Relaxed structures: F-43m TiCoSb(110) on Pm-3m BaSnO3(110)

1 cell of TiCoSb(110) on 1 of BaSnO3(110), with [1-10] along [001]; the film is strained by −0.1% and −0.1% in the plane and +0.2% along its normal. The learned potential PET-MAD placed the film on the substrate, for up to three pairs of terminations. DFT then relaxed up to 6 Å on each side of the interface, with the rest of the substrate held and the rest of the film rigid, and the same atoms of each slab alone.

The interface (7 Ba, 11 Co, 21 O, 11 Sb, 7 Sn and 11 Ti atoms), relaxed in r2SCAN+rVV10:
68
Lattice="4.1233 0 0 0 5.8312 0 0 0 56" pbc="T T F"
O 2.063 4.471 6.802
Ba 0.001 5.684 7.81
O 0.001 2.621 7.954
Sn 2.063 2.974 8.051
O 2.062 1.304 9.25
O 2.058 4.23 9.622
O 4.123 0.017 10.881
Ba 4.121 2.889 10.932
Sn 2.061 5.826 10.885
O 2.062 1.458 12.354
O 2.062 4.373 12.354
Ba 0 0 13.812
O 0 2.916 13.812
Sn 2.062 2.916 13.812
O 2.062 1.458 15.27
O 2.062 4.373 15.27
O 0 0 16.728
Sn 2.062 0 16.728
Ba 0 2.916 16.728
O 2.062 1.458 18.186
O 2.062 4.373 18.186
Ba 0 0 19.643
O 0 2.916 19.643
Sn 2.062 2.916 19.643
O 2.062 1.458 21.101
O 2.062 4.373 21.101
O 0 0.01 22.565
Ba 0 2.915 22.566
Sn 2.061 5.826 22.55
O 2.061 4.343 23.979
O 2.061 1.394 24.087
Ba 0 0.01 25.38
O 0 2.945 25.367
Sn 2.061 2.951 25.517
O 2.061 4.671 26.752
Sb 2.06 1.776 28.238
Ti 2.061 4.841 28.552
Co 4.122 0.343 28.683
Ti 4.122 1.607 30.432
Co 2.06 3.107 30.436
Sb 4.122 4.507 30.536
Sb 2.06 1.635 32.523
Ti 2.061 4.546 32.55
Co 4.122 0.163 32.565
Ti 4.121 1.619 34.607
Co 2.062 3.076 34.607
Sb 4.122 4.535 34.607
Co 0 0.16 36.676
Sb 2.06 1.619 36.675
Ti 2.06 4.535 36.676
Ti 4.121 1.619 38.744
Co 2.062 3.076 38.744
Sb 4.122 4.535 38.744
Co 0 0.16 40.812
Sb 2.06 1.619 40.812
Ti 2.06 4.535 40.812
Ti 4.121 1.619 42.881
Co 2.062 3.076 42.881
Sb 4.122 4.535 42.88
Co 4.122 0.171 44.904
Ti 2.06 4.545 44.919
Sb 2.06 1.63 44.956
Co 2.059 3.131 46.995
Sb 4.12 4.544 46.95
Ti 4.122 1.626 47.065
Co 4.122 0.241 48.882
Ti 2.058 4.621 48.923
Sb 2.058 1.736 49.224

The strained slab of F-43m TiCoSb(110) alone (11 Co, 11 Sb and 11 Ti atoms), relaxed in r2SCAN+rVV10:
33
Lattice="4.1233 0 0 0 5.8312 0 0 0 34.56" pbc="T T F"
Sb 2.059 1.782 6.745
Co 4.121 0.225 7.136
Ti 2.059 4.656 7.11
Ti 4.121 1.581 8.943
Co 2.059 3.126 8.993
Sb 4.121 4.506 9.071
Co 4.121 0.157 11.097
Sb 2.059 1.629 11.058
Ti 2.06 4.547 11.095
Ti 4.121 1.615 13.145
Co 2.061 3.072 13.145
Sb 4.121 4.531 13.145
Co 4.122 0.157 15.214
Sb 2.06 1.616 15.213
Ti 2.059 4.531 15.214
Ti 4.121 1.615 17.282
Co 2.061 3.072 17.282
Sb 4.121 4.531 17.281
Sb 2.06 1.616 19.35
Co 4.122 0.157 19.35
Ti 2.059 4.531 19.35
Ti 4.121 1.615 21.419
Co 2.061 3.072 21.418
Sb 4.121 4.531 21.418
Co 4.122 0.168 23.442
Sb 2.059 1.627 23.494
Ti 2.059 4.542 23.457
Co 2.058 3.127 25.533
Sb 4.119 4.54 25.488
Ti 4.121 1.622 25.603
Co 4.121 0.238 27.42
Ti 2.057 4.617 27.461
Sb 2.058 1.733 27.762
